Relaxed surfaces of NiSnB2O6 (P2/c)

Miller indices refer to the conventional cell with roughly a = 5.6 Å, b = 4.7 Å, c = 7.3 Å, beta = 103.4°. A slab's termination, or an adsorbate's site, needn't be the most stable one. Unless it was free, the lattice is the bulk crystal's, which may come from another functional.

A (11-2) slab with O added as an adsorbate (B24Ni12O73Sn12, net moment 2 μB), relaxed in r2SCAN+U with the first 40 atoms held:
121
Lattice="11.8762 0 0 2.9234 11.632 0 0 0 21.4883" pbc="T T F"
O 10.303 0.831 5.933
O 5.637 1.757 5.927
O 5.825 6.648 5.932
O 13.037 7.573 5.927
O 2.185 3.582 5.962
O 9.279 4.617 5.96
O 9.585 9.398 5.963
O 4.803 10.433 5.96
B 4.549 1.95 6.633
O 11.396 2.853 6.573
O 7.046 4.1 6.562
B 2.188 4.724 6.619
O 3.294 5.613 6.641
B 11.949 7.766 6.633
O 6.919 8.669 6.573
O 2.571 9.915 6.562
B 9.588 10.54 6.619
O 10.695 11.429 6.642
O 3.431 1.103 6.658
B 10.324 1.969 6.672
B 8.163 4.968 6.687
O 10.83 6.919 6.658
B 5.847 7.786 6.672
B 3.687 10.783 6.687
Ni 1.486 1.988 6.832
Sn 5.215 4.948 6.805
Sn 11.076 4.884 6.778
Ni 8.885 7.805 6.833
Sn 6.6 10.701 6.778
Sn 12.615 10.763 6.805
Ni 7.33 1.927 6.852
Ni 2.854 7.743 6.852
O 12.969 5.155 7.422
O 8.493 10.971 7.423
O 0.722 0.225 7.523
O 4.452 3.103 7.517
O 8.12 6.043 7.522
O 11.852 8.919 7.518
O 9.281 2.246 7.565
O 4.804 8.063 7.565
O 6.684 1.715 8.736
O 1.831 2.614 8.748
O 10.374 4.704 8.705
O 5.519 5.552 8.708
O 2.211 7.538 8.735
O 5.911 10.519 8.714
O 12.91 11.363 8.71
O 9.217 8.444 8.772
B 2.967 0.039 9.492
Ni 11.871 0.001 9.49
O 4.039 0.874 9.453
O 11.51 2.102 9.455
B 6.672 2.845 9.472
Sn 3.698 2.909 9.489
Sn 9.635 2.904 9.492
B 12.598 2.967 9.506
O 7.761 3.709 9.516
O 3.362 4.943 9.527
Ni 1.465 5.814 9.495
B 4.432 5.78 9.492
Ni 7.4 5.809 9.492
B 10.371 5.847 9.49
O 11.438 6.689 9.451
O 7.03 7.915 9.478
B 2.196 8.665 9.475
Sn 5.157 8.725 9.495
Sn 11.098 8.719 9.488
O 3.282 9.531 9.522
O 10.754 10.752 9.537
Ni 8.854 11.628 9.519
B 11.823 11.592 9.493
B 8.118 8.772 9.558
O 5.565 3.207 10.228
O 12.583 4.093 10.248
O 12.963 9.018 10.234
O 1.875 0.276 10.262
O 8.894 1.105 10.276
O 9.285 6.073 10.275
O 4.428 6.923 10.279
O 8.116 9.878 10.341
O 9.992 3.561 11.418
O 5.523 9.404 11.41
O 6.298 0.683 11.545
O 2.941 2.721 11.459
O 6.692 5.572 11.454
O 10.343 8.513 11.469
O 14.057 11.411 11.451
O 1.843 6.476 11.566
Ni 11.947 3.878 12.135
Sn 2.168 0.886 12.168
Sn 8.189 0.929 12.206
Ni 5.913 3.827 12.15
Sn 9.6 6.649 12.184
Sn 3.738 6.747 12.215
Ni 13.323 9.641 12.152
Ni 7.439 9.704 12.204
O 4.09 0.232 12.308
B 11.097 0.851 12.289
B 8.953 3.83 12.319
O 3.969 4.712 12.327
O 11.52 6.01 12.343
B 6.655 6.642 12.296
B 4.486 9.673 12.321
B 10.243 9.682 12.299
O 11.362 10.52 12.317
B 5.2 1.108 12.352
O 12.207 1.729 12.401
O 7.876 2.956 12.411
B 2.851 3.868 12.351
B 12.624 6.906 12.365
O 7.783 7.497 12.419
O 3.422 8.775 12.421
O 9.983 1.191 13.027
O 5.212 2.241 13.023
O 5.54 6.989 13.021
O 12.618 8.049 13.018
O 9.149 9.955 12.987
O 4.445 10.834 13.02
O 1.763 4.05 13.062
O 8.989 4.96 13.069
O 6.765 9.557 13.87

A (11-2) slab with O2H added as an adsorbate (B24HNi12O74Sn12, net moment 1 μB), relaxed in r2SCAN+U with the first 40 atoms held:
123
Lattice="11.8762 0 0 2.9234 11.632 0 0 0 21.4883" pbc="T T F"
O 10.303 0.831 5.933
O 5.637 1.757 5.927
O 5.825 6.648 5.932
O 13.037 7.573 5.927
O 2.185 3.582 5.962
O 9.279 4.617 5.96
O 9.585 9.398 5.963
O 4.803 10.433 5.96
B 4.549 1.95 6.633
O 11.396 2.853 6.573
O 7.046 4.1 6.562
B 2.188 4.724 6.619
O 3.294 5.613 6.641
B 11.949 7.766 6.633
O 6.919 8.669 6.573
O 2.571 9.915 6.562
B 9.588 10.54 6.619
O 10.695 11.429 6.642
O 3.431 1.103 6.658
B 10.324 1.969 6.672
B 8.163 4.968 6.687
O 10.83 6.919 6.658
B 5.847 7.786 6.672
B 3.687 10.783 6.687
Ni 1.486 1.988 6.832
Sn 5.215 4.948 6.805
Sn 11.076 4.884 6.778
Ni 8.885 7.805 6.833
Sn 6.6 10.701 6.778
Sn 12.615 10.763 6.805
Ni 7.33 1.927 6.852
Ni 2.854 7.743 6.852
O 12.969 5.155 7.422
O 8.493 10.971 7.423
O 0.722 0.225 7.523
O 4.452 3.103 7.517
O 8.12 6.043 7.522
O 11.852 8.919 7.518
O 9.281 2.246 7.565
O 4.804 8.063 7.565
O 6.684 1.715 8.739
O 10.37 4.705 8.706
O 5.517 5.554 8.708
O 2.216 7.535 8.735
O 5.902 10.524 8.711
O 12.913 11.366 8.71
O 1.831 2.611 8.75
O 9.221 8.435 8.765
B 2.969 0.037 9.497
Ni 11.872 0 9.492
O 4.039 0.875 9.459
O 11.51 2.1 9.456
B 6.673 2.844 9.473
Sn 3.699 2.906 9.49
Sn 9.635 2.903 9.492
B 12.598 2.965 9.507
O 7.761 3.711 9.517
O 3.362 4.941 9.532
B 4.432 5.776 9.494
Ni 7.403 5.815 9.481
B 10.366 5.849 9.491
Ni 13.334 5.812 9.485
O 11.435 6.687 9.451
O 7.033 7.915 9.478
B 2.197 8.663 9.474
Sn 5.164 8.727 9.494
Sn 11.094 8.722 9.49
B 8.12 8.787 9.546
O 3.285 9.527 9.527
O 10.755 10.755 9.531
Ni 8.855 11.618 9.518
B 11.825 11.593 9.493
O 5.566 3.204 10.232
O 12.583 4.091 10.248
O 12.965 9.017 10.23
O 1.878 0.27 10.271
O 8.893 1.107 10.278
O 9.281 6.075 10.279
O 4.433 6.919 10.287
O 8.106 9.896 10.307
O 9.994 3.564 11.419
O 6.67 5.575 11.446
O 5.491 9.377 11.423
O 2.945 2.728 11.465
O 1.822 6.472 11.545
O 10.364 8.508 11.468
O 14.059 11.414 11.451
O 6.297 0.66 11.585
Ni 5.92 3.816 12.15
Ni 11.944 3.88 12.134
Ni 13.306 9.643 12.148
Sn 2.174 0.881 12.176
Sn 8.195 0.92 12.211
Sn 3.707 6.744 12.196
Sn 9.605 6.673 12.182
O 4.087 0.234 12.341
B 11.101 0.852 12.291
B 8.951 3.838 12.312
O 3.97 4.725 12.334
B 6.667 6.631 12.286
B 4.449 9.672 12.3
Ni 7.446 9.701 12.259
O 11.39 10.519 12.3
B 5.199 1.107 12.378
O 12.215 1.728 12.408
O 7.877 2.957 12.408
B 2.849 3.873 12.353
O 11.514 6.002 12.351
B 12.613 6.899 12.363
O 3.399 8.758 12.445
B 10.278 9.662 12.354
O 7.766 7.49 12.451
O 9.99 1.198 13.029
O 5.211 2.25 13.034
O 5.543 6.976 13.04
O 12.621 8.039 13.021
O 4.427 10.822 13.013
O 1.763 4.065 13.061
O 8.973 4.977 13.052
O 9.215 9.849 13.087
H 6.03 7.991 14.152
O 6.745 9.731 14.201
O 6.31 8.672 14.856

A (11-2) slab with O2H added as an adsorbate (B24HNi12O74Sn12, net moment 1 μB), relaxed in r2SCAN+U with the first 40 atoms held:
123
Lattice="11.8762 0 0 2.9234 11.632 0 0 0 21.4883" pbc="T T F"
O 10.303 0.831 5.933
O 5.637 1.757 5.927
O 5.825 6.648 5.932
O 13.037 7.573 5.927
O 2.185 3.582 5.962
O 9.279 4.617 5.96
O 9.585 9.398 5.963
O 4.803 10.433 5.96
B 4.549 1.95 6.633
O 11.396 2.853 6.573
O 7.046 4.1 6.562
B 2.188 4.724 6.619
O 3.294 5.613 6.641
B 11.949 7.766 6.633
O 6.919 8.669 6.573
O 2.571 9.915 6.562
B 9.588 10.54 6.619
O 10.695 11.429 6.642
O 3.431 1.103 6.658
B 10.324 1.969 6.672
B 8.163 4.968 6.687
O 10.83 6.919 6.658
B 5.847 7.786 6.672
B 3.687 10.783 6.687
Ni 1.486 1.988 6.832
Sn 5.215 4.948 6.805
Sn 11.076 4.884 6.778
Ni 8.885 7.805 6.833
Sn 6.6 10.701 6.778
Sn 12.615 10.763 6.805
Ni 7.33 1.927 6.852
Ni 2.854 7.743 6.852
O 12.969 5.155 7.422
O 8.493 10.971 7.423
O 0.722 0.225 7.523
O 4.452 3.103 7.517
O 8.12 6.043 7.522
O 11.852 8.919 7.518
O 9.281 2.246 7.565
O 4.804 8.063 7.565
O 6.684 1.715 8.739
O 10.369 4.705 8.706
O 5.517 5.553 8.708
O 2.216 7.536 8.734
O 5.903 10.524 8.712
O 12.913 11.367 8.71
O 1.831 2.61 8.751
O 9.22 8.436 8.766
O 11.435 6.687 9.45
B 2.969 0.037 9.497
Ni 11.872 0.001 9.491
O 4.039 0.874 9.46
O 11.51 2.1 9.457
B 6.672 2.844 9.473
Sn 3.699 2.906 9.491
Sn 9.634 2.904 9.492
B 12.598 2.965 9.507
O 7.76 3.711 9.517
O 3.362 4.94 9.532
B 4.432 5.776 9.494
Ni 7.403 5.815 9.482
B 10.366 5.85 9.491
Ni 13.333 5.813 9.484
O 7.033 7.915 9.48
B 2.197 8.663 9.473
Sn 5.165 8.727 9.494
Sn 11.094 8.722 9.489
B 8.12 8.788 9.547
O 3.286 9.527 9.527
O 10.755 10.755 9.53
Ni 8.854 11.618 9.518
B 11.825 11.594 9.492
O 5.566 3.205 10.233
O 12.582 4.091 10.247
O 12.965 9.018 10.228
O 1.879 0.269 10.273
O 8.893 1.108 10.277
O 9.281 6.076 10.278
O 4.433 6.919 10.286
O 8.105 9.897 10.308
O 9.993 3.566 11.418
O 6.669 5.575 11.447
O 5.489 9.376 11.425
O 2.946 2.728 11.467
O 1.82 6.472 11.543
O 10.367 8.508 11.466
O 14.061 11.414 11.451
O 6.298 0.66 11.585
Ni 11.943 3.88 12.133
Ni 13.306 9.643 12.147
Sn 2.174 0.882 12.177
Sn 8.196 0.921 12.21
Ni 5.92 3.814 12.151
Sn 3.704 6.743 12.193
Sn 9.604 6.676 12.182
O 4.087 0.232 12.346
B 11.102 0.853 12.29
B 8.949 3.841 12.311
O 3.969 4.725 12.335
B 6.667 6.632 12.286
B 4.444 9.673 12.298
Ni 7.435 9.701 12.269
O 11.394 10.52 12.298
B 5.2 1.105 12.381
O 12.216 1.729 12.407
O 7.877 2.958 12.407
B 2.848 3.873 12.353
O 11.512 6.003 12.352
B 12.611 6.899 12.362
O 7.765 7.493 12.443
O 3.396 8.76 12.443
B 10.281 9.664 12.352
O 9.991 1.2 13.027
O 5.212 2.248 13.037
O 8.971 4.98 13.049
O 5.539 6.977 13.038
O 12.622 8.039 13.021
O 4.43 10.822 13.014
O 1.762 4.066 13.061
O 9.219 9.853 13.082
H 5.943 8.019 14.115
O 6.773 9.719 14.215
O 6.139 8.732 14.821

A (11-2) slab with O2H added as an adsorbate (B24HNi12O74Sn12, net moment 1 μB), relaxed in r2SCAN+U with the first 40 atoms held:
123
Lattice="11.8762 0 0 2.9234 11.632 0 0 0 21.4883" pbc="T T F"
O 10.303 0.831 5.933
O 5.637 1.757 5.927
O 5.825 6.648 5.932
O 13.037 7.573 5.927
O 2.185 3.582 5.962
O 9.279 4.617 5.96
O 9.585 9.398 5.963
O 4.803 10.433 5.96
B 4.549 1.95 6.633
O 11.396 2.853 6.573
O 7.046 4.1 6.562
B 2.188 4.724 6.619
O 3.294 5.613 6.641
B 11.949 7.766 6.633
O 6.919 8.669 6.573
O 2.571 9.915 6.562
B 9.588 10.54 6.619
O 10.695 11.429 6.642
O 3.431 1.103 6.658
B 10.324 1.969 6.672
B 8.163 4.968 6.687
O 10.83 6.919 6.658
B 5.847 7.786 6.672
B 3.687 10.783 6.687
Ni 1.486 1.988 6.832
Sn 5.215 4.948 6.805
Sn 11.076 4.884 6.778
Ni 8.885 7.805 6.833
Sn 6.6 10.701 6.778
Sn 12.615 10.763 6.805
Ni 7.33 1.927 6.852
Ni 2.854 7.743 6.852
O 12.969 5.155 7.422
O 8.493 10.971 7.423
O 0.722 0.225 7.523
O 4.452 3.103 7.517
O 8.12 6.043 7.522
O 11.852 8.919 7.518
O 9.281 2.246 7.565
O 4.804 8.063 7.565
O 6.686 1.714 8.741
O 10.373 4.704 8.707
O 5.517 5.552 8.709
O 2.211 7.538 8.732
O 5.899 10.526 8.71
O 12.914 11.366 8.711
O 1.833 2.608 8.752
O 9.219 8.438 8.768
O 11.438 6.688 9.45
B 2.97 0.035 9.497
O 4.038 0.874 9.466
O 11.513 2.099 9.463
B 6.674 2.844 9.477
Sn 3.703 2.911 9.486
Sn 9.636 2.904 9.494
B 12.6 2.965 9.509
O 7.762 3.709 9.522
O 3.359 4.942 9.526
B 4.429 5.78 9.49
Ni 7.4 5.816 9.494
B 10.369 5.849 9.492
Ni 13.336 5.816 9.488
O 7.03 7.918 9.474
B 2.195 8.666 9.47
Sn 5.161 8.723 9.489
Sn 11.092 8.721 9.492
B 8.117 8.789 9.548
O 3.283 9.53 9.518
O 10.755 10.757 9.528
Ni 8.854 11.618 9.521
B 11.825 11.593 9.493
Ni 14.797 11.63 9.489
O 5.567 3.205 10.233
O 12.586 4.092 10.248
O 12.965 9.021 10.228
O 1.878 0.266 10.276
O 8.901 1.103 10.282
O 9.284 6.074 10.278
O 4.42 6.925 10.274
O 8.099 9.899 10.31
O 9.998 3.563 11.42
O 5.486 9.401 11.405
O 2.946 2.728 11.458
O 6.677 5.58 11.457
O 10.364 8.515 11.468
O 14.101 11.399 11.474
O 6.293 0.667 11.586
O 1.832 6.476 11.562
Ni 11.942 3.899 12.134
Ni 13.307 9.641 12.147
Sn 2.183 0.903 12.16
Sn 8.194 0.924 12.212
Ni 5.918 3.832 12.154
Sn 3.724 6.747 12.205
Sn 9.591 6.678 12.185
B 11.114 0.844 12.303
B 8.956 3.839 12.317
O 3.969 4.717 12.329
O 11.511 6.012 12.346
B 6.643 6.656 12.292
B 4.459 9.655 12.296
Ni 7.447 9.686 12.273
B 10.28 9.673 12.346
O 11.397 10.526 12.294
O 4.084 0.235 12.379
B 5.201 1.112 12.388
O 12.228 1.718 12.433
O 7.883 2.956 12.413
B 2.851 3.875 12.352
B 12.614 6.905 12.368
O 7.764 7.51 12.416
O 3.393 8.784 12.43
O 9.997 1.192 13.025
O 5.21 2.257 13.038
O 5.522 7.015 13.011
O 12.618 8.046 13.026
O 1.762 4.057 13.059
O 8.984 4.975 13.057
O 9.218 9.883 13.073
O 4.515 10.801 13.07
O 6.881 9.369 14.264
H 5.453 10.536 14.343
O 6.118 10.158 15.001

A (11-2) slab with O2H added as an adsorbate (B24HNi12O74Sn12, net moment 1 μB), relaxed in r2SCAN+U with the first 40 atoms held:
123
Lattice="11.8762 0 0 2.9234 11.632 0 0 0 21.4883" pbc="T T F"
O 10.303 0.831 5.933
O 5.637 1.757 5.927
O 5.825 6.648 5.932
O 13.037 7.573 5.927
O 2.185 3.582 5.962
O 9.279 4.617 5.96
O 9.585 9.398 5.963
O 4.803 10.433 5.96
B 4.549 1.95 6.633
O 11.396 2.853 6.573
O 7.046 4.1 6.562
B 2.188 4.724 6.619
O 3.294 5.613 6.641
B 11.949 7.766 6.633
O 6.919 8.669 6.573
O 2.571 9.915 6.562
B 9.588 10.54 6.619
O 10.695 11.429 6.642
O 3.431 1.103 6.658
B 10.324 1.969 6.672
B 8.163 4.968 6.687
O 10.83 6.919 6.658
B 5.847 7.786 6.672
B 3.687 10.783 6.687
Ni 1.486 1.988 6.832
Sn 5.215 4.948 6.805
Sn 11.076 4.884 6.778
Ni 8.885 7.805 6.833
Sn 6.6 10.701 6.778
Sn 12.615 10.763 6.805
Ni 7.33 1.927 6.852
Ni 2.854 7.743 6.852
O 12.969 5.155 7.422
O 8.493 10.971 7.423
O 0.722 0.225 7.523
O 4.452 3.103 7.517
O 8.12 6.043 7.522
O 11.852 8.919 7.518
O 9.281 2.246 7.565
O 4.804 8.063 7.565
O 6.685 1.715 8.739
O 10.372 4.705 8.707
O 5.517 5.55 8.709
O 2.212 7.537 8.734
O 5.903 10.523 8.71
O 12.914 11.367 8.709
O 1.831 2.611 8.751
O 9.221 8.435 8.765
B 2.969 0.036 9.493
Ni 11.872 0 9.488
O 4.039 0.874 9.459
O 11.511 2.102 9.46
B 6.673 2.844 9.476
Sn 3.699 2.907 9.49
Sn 9.635 2.906 9.492
B 12.599 2.966 9.508
O 7.76 3.71 9.521
O 3.36 4.94 9.53
B 4.429 5.778 9.491
Ni 7.399 5.816 9.492
Ni 13.336 5.815 9.49
B 10.368 5.85 9.492
O 11.437 6.688 9.452
O 7.032 7.918 9.476
B 2.196 8.665 9.472
Sn 5.161 8.726 9.496
Sn 11.094 8.722 9.491
B 8.12 8.786 9.544
O 3.283 9.53 9.52
O 10.756 10.757 9.53
Ni 8.855 11.619 9.513
B 11.825 11.594 9.491
O 5.565 3.201 10.235
O 12.585 4.092 10.25
O 12.965 9.019 10.23
O 1.876 0.269 10.268
O 8.898 1.107 10.277
O 9.282 6.075 10.277
O 4.423 6.923 10.276
O 8.108 9.897 10.306
O 9.994 3.564 11.42
O 5.491 9.394 11.417
O 2.942 2.719 11.464
O 6.678 5.578 11.458
O 10.363 8.515 11.467
O 14.072 11.412 11.457
O 6.3 0.66 11.584
O 1.828 6.474 11.565
Ni 11.944 3.888 12.133
Ni 13.313 9.64 12.146
Sn 2.174 0.877 12.168
Sn 8.199 0.924 12.206
Ni 5.913 3.827 12.152
Sn 3.723 6.747 12.203
Sn 9.59 6.677 12.18
Ni 7.447 9.697 12.249
O 4.091 0.231 12.345
B 11.106 0.85 12.296
B 8.953 3.839 12.317
O 3.964 4.713 12.33
B 6.64 6.647 12.298
B 4.453 9.669 12.307
O 11.392 10.523 12.302
B 5.203 1.106 12.379
O 12.219 1.724 12.419
O 7.881 2.957 12.416
B 2.848 3.866 12.353
O 11.508 6.012 12.352
B 12.613 6.904 12.371
O 7.76 7.504 12.433
O 3.391 8.776 12.428
B 10.281 9.665 12.353
O 9.993 1.192 13.034
O 5.216 2.246 13.042
O 5.52 6.997 13.023
O 12.617 8.045 13.031
O 4.461 10.815 13.043
O 1.761 4.051 13.067
O 8.982 4.975 13.061
O 9.219 9.853 13.091
O 6.668 9.476 14.13
O 7.034 10.453 14.949
H 6.618 10.203 15.797

A (11-2) slab with O2H added as an adsorbate (B24HNi12O74Sn12, net moment 1 μB), relaxed in r2SCAN+U with the first 40 atoms held:
123
Lattice="11.8762 0 0 2.9234 11.632 0 0 0 21.4883" pbc="T T F"
O 10.303 0.831 5.933
O 5.637 1.757 5.927
O 5.825 6.648 5.932
O 13.037 7.573 5.927
O 2.185 3.582 5.962
O 9.279 4.617 5.96
O 9.585 9.398 5.963
O 4.803 10.433 5.96
B 4.549 1.95 6.633
O 11.396 2.853 6.573
O 7.046 4.1 6.562
B 2.188 4.724 6.619
O 3.294 5.613 6.641
B 11.949 7.766 6.633
O 6.919 8.669 6.573
O 2.571 9.915 6.562
B 9.588 10.54 6.619
O 10.695 11.429 6.642
O 3.431 1.103 6.658
B 10.324 1.969 6.672
B 8.163 4.968 6.687
O 10.83 6.919 6.658
B 5.847 7.786 6.672
B 3.687 10.783 6.687
Ni 1.486 1.988 6.832
Sn 5.215 4.948 6.805
Sn 11.076 4.884 6.778
Ni 8.885 7.805 6.833
Sn 6.6 10.701 6.778
Sn 12.615 10.763 6.805
Ni 7.33 1.927 6.852
Ni 2.854 7.743 6.852
O 12.969 5.155 7.422
O 8.493 10.971 7.423
O 0.722 0.225 7.523
O 4.452 3.103 7.517
O 8.12 6.043 7.522
O 11.852 8.919 7.518
O 9.281 2.246 7.565
O 4.804 8.063 7.565
O 6.684 1.712 8.74
O 1.831 2.615 8.747
O 10.374 4.705 8.704
O 5.519 5.551 8.709
O 2.211 7.538 8.735
O 5.905 10.523 8.714
O 12.909 11.364 8.71
O 9.22 8.436 8.772
B 2.966 0.04 9.496
Ni 11.871 0.003 9.489
O 4.038 0.875 9.458
O 11.511 2.103 9.452
B 6.672 2.843 9.473
Sn 3.698 2.91 9.49
Sn 9.635 2.904 9.489
B 12.598 2.968 9.504
O 7.761 3.709 9.514
O 3.361 4.944 9.526
Ni 1.464 5.815 9.493
B 4.432 5.781 9.491
Ni 7.4 5.811 9.493
B 10.371 5.847 9.49
O 11.438 6.688 9.453
O 7.032 7.915 9.484
B 2.196 8.665 9.474
Sn 5.16 8.727 9.497
Sn 11.097 8.719 9.489
O 3.282 9.531 9.523
O 10.752 10.752 9.538
Ni 8.849 11.624 9.519
B 11.822 11.591 9.492
B 8.119 8.779 9.553
O 5.567 3.201 10.233
O 12.582 4.094 10.246
O 12.963 9.019 10.232
O 1.873 0.278 10.267
O 8.89 1.105 10.275
O 9.286 6.068 10.277
O 4.427 6.925 10.277
O 8.109 9.891 10.319
O 9.997 3.554 11.414
O 5.499 9.399 11.421
O 14.052 11.418 11.447
O 2.939 2.734 11.454
O 6.691 5.569 11.455
O 10.353 8.511 11.474
O 6.289 0.653 11.596
O 1.841 6.481 11.57
Ni 5.917 3.837 12.15
Ni 11.948 3.879 12.134
Ni 13.324 9.641 12.147
Sn 2.159 0.898 12.173
Sn 8.19 0.93 12.203
Sn 9.602 6.632 12.187
Sn 3.74 6.753 12.212
Ni 7.414 9.706 12.198
O 4.072 0.28 12.345
B 11.092 0.854 12.289
B 8.963 3.819 12.32
B 2.85 3.875 12.35
O 3.967 4.721 12.328
O 11.523 6.006 12.347
B 6.664 6.628 12.313
B 10.291 9.648 12.342
B 4.451 9.683 12.306
O 11.374 10.519 12.316
B 5.191 1.133 12.381
O 12.198 1.736 12.404
O 7.879 2.952 12.403
B 12.622 6.907 12.368
O 3.395 8.779 12.419
O 7.797 7.455 12.476
O 9.979 1.187 13.033
O 5.23 2.269 13.046
O 5.54 6.993 13.021
O 12.606 8.052 13.022
O 4.429 10.838 13.013
O 1.764 4.05 13.066
O 9.01 4.937 13.082
O 9.201 9.84 13.077
O 6.738 9.567 14.078
H 8.547 9.705 14.37
O 7.703 9.599 14.974

A (11-2) slab with O2H added as an adsorbate (B24HNi12O74Sn12, net moment 1 μB), relaxed in r2SCAN+U with the first 40 atoms held:
123
Lattice="11.8762 0 0 2.9234 11.632 0 0 0 21.4883" pbc="T T F"
O 10.303 0.831 5.933
O 5.637 1.757 5.927
O 5.825 6.648 5.932
O 13.037 7.573 5.927
O 2.185 3.582 5.962
O 9.279 4.617 5.96
O 9.585 9.398 5.963
O 4.803 10.433 5.96
B 4.549 1.95 6.633
O 11.396 2.853 6.573
O 7.046 4.1 6.562
B 2.188 4.724 6.619
O 3.294 5.613 6.641
B 11.949 7.766 6.633
O 6.919 8.669 6.573
O 2.571 9.915 6.562
B 9.588 10.54 6.619
O 10.695 11.429 6.642
O 3.431 1.103 6.658
B 10.324 1.969 6.672
B 8.163 4.968 6.687
O 10.83 6.919 6.658
B 5.847 7.786 6.672
B 3.687 10.783 6.687
Ni 1.486 1.988 6.832
Sn 5.215 4.948 6.805
Sn 11.076 4.884 6.778
Ni 8.885 7.805 6.833
Sn 6.6 10.701 6.778
Sn 12.615 10.763 6.805
Ni 7.33 1.927 6.852
Ni 2.854 7.743 6.852
O 12.969 5.155 7.422
O 8.493 10.971 7.423
O 0.722 0.225 7.523
O 4.452 3.103 7.517
O 8.12 6.043 7.522
O 11.852 8.919 7.518
O 9.281 2.246 7.565
O 4.804 8.063 7.565
O 6.686 1.713 8.74
O 10.374 4.707 8.706
O 5.516 5.55 8.71
O 2.21 7.537 8.735
O 5.903 10.522 8.711
O 12.912 11.367 8.709
O 1.831 2.611 8.75
O 9.222 8.435 8.768
B 2.969 0.037 9.495
Ni 11.873 0.001 9.489
O 4.041 0.873 9.459
O 11.51 2.103 9.456
B 6.673 2.843 9.474
Sn 3.699 2.906 9.492
Sn 9.635 2.907 9.49
B 12.599 2.967 9.507
O 7.76 3.71 9.517
O 3.36 4.939 9.53
Ni 1.462 5.814 9.493
B 4.429 5.778 9.493
Ni 7.397 5.816 9.491
B 10.368 5.851 9.49
O 11.437 6.69 9.454
O 7.031 7.919 9.476
B 2.195 8.665 9.472
Sn 5.158 8.725 9.497
Sn 11.096 8.723 9.488
B 8.119 8.785 9.545
O 3.281 9.531 9.519
O 10.756 10.755 9.536
Ni 8.853 11.618 9.511
B 11.825 11.594 9.492
O 5.567 3.199 10.235
O 12.584 4.093 10.249
O 12.963 9.019 10.231
O 1.878 0.273 10.268
O 8.895 1.108 10.276
O 9.281 6.076 10.273
O 4.422 6.922 10.277
O 8.109 9.896 10.308
O 9.992 3.564 11.418
O 5.487 9.392 11.419
O 14.06 11.416 11.45
O 2.943 2.718 11.465
O 6.684 5.579 11.458
O 10.355 8.52 11.473
O 6.304 0.636 11.601
O 1.831 6.477 11.57
Ni 11.946 3.88 12.135
Ni 13.324 9.639 12.149
Sn 2.172 0.878 12.175
Sn 8.203 0.934 12.205
Ni 5.913 3.831 12.151
Sn 3.728 6.748 12.211
Sn 9.589 6.659 12.179
Ni 7.419 9.694 12.231
O 4.091 0.229 12.347
B 11.104 0.853 12.29
B 8.952 3.836 12.316
O 3.966 4.714 12.328
O 11.508 6.011 12.347
B 6.646 6.65 12.298
B 4.446 9.673 12.308
O 11.387 10.525 12.317
B 5.202 1.104 12.378
O 12.215 1.729 12.407
O 7.876 2.959 12.409
B 2.849 3.867 12.353
B 12.611 6.907 12.368
O 7.771 7.503 12.43
O 3.386 8.775 12.423
B 10.306 9.649 12.362
O 9.992 1.196 13.032
O 5.217 2.247 13.031
O 5.528 7.004 13.018
O 12.601 8.052 13.021
O 4.437 10.825 13.023
O 1.762 4.053 13.063
O 8.983 4.966 13.065
O 9.235 9.815 13.122
O 6.744 9.574 14.194
H 8.566 9.706 14.435
O 7.743 9.608 15.055
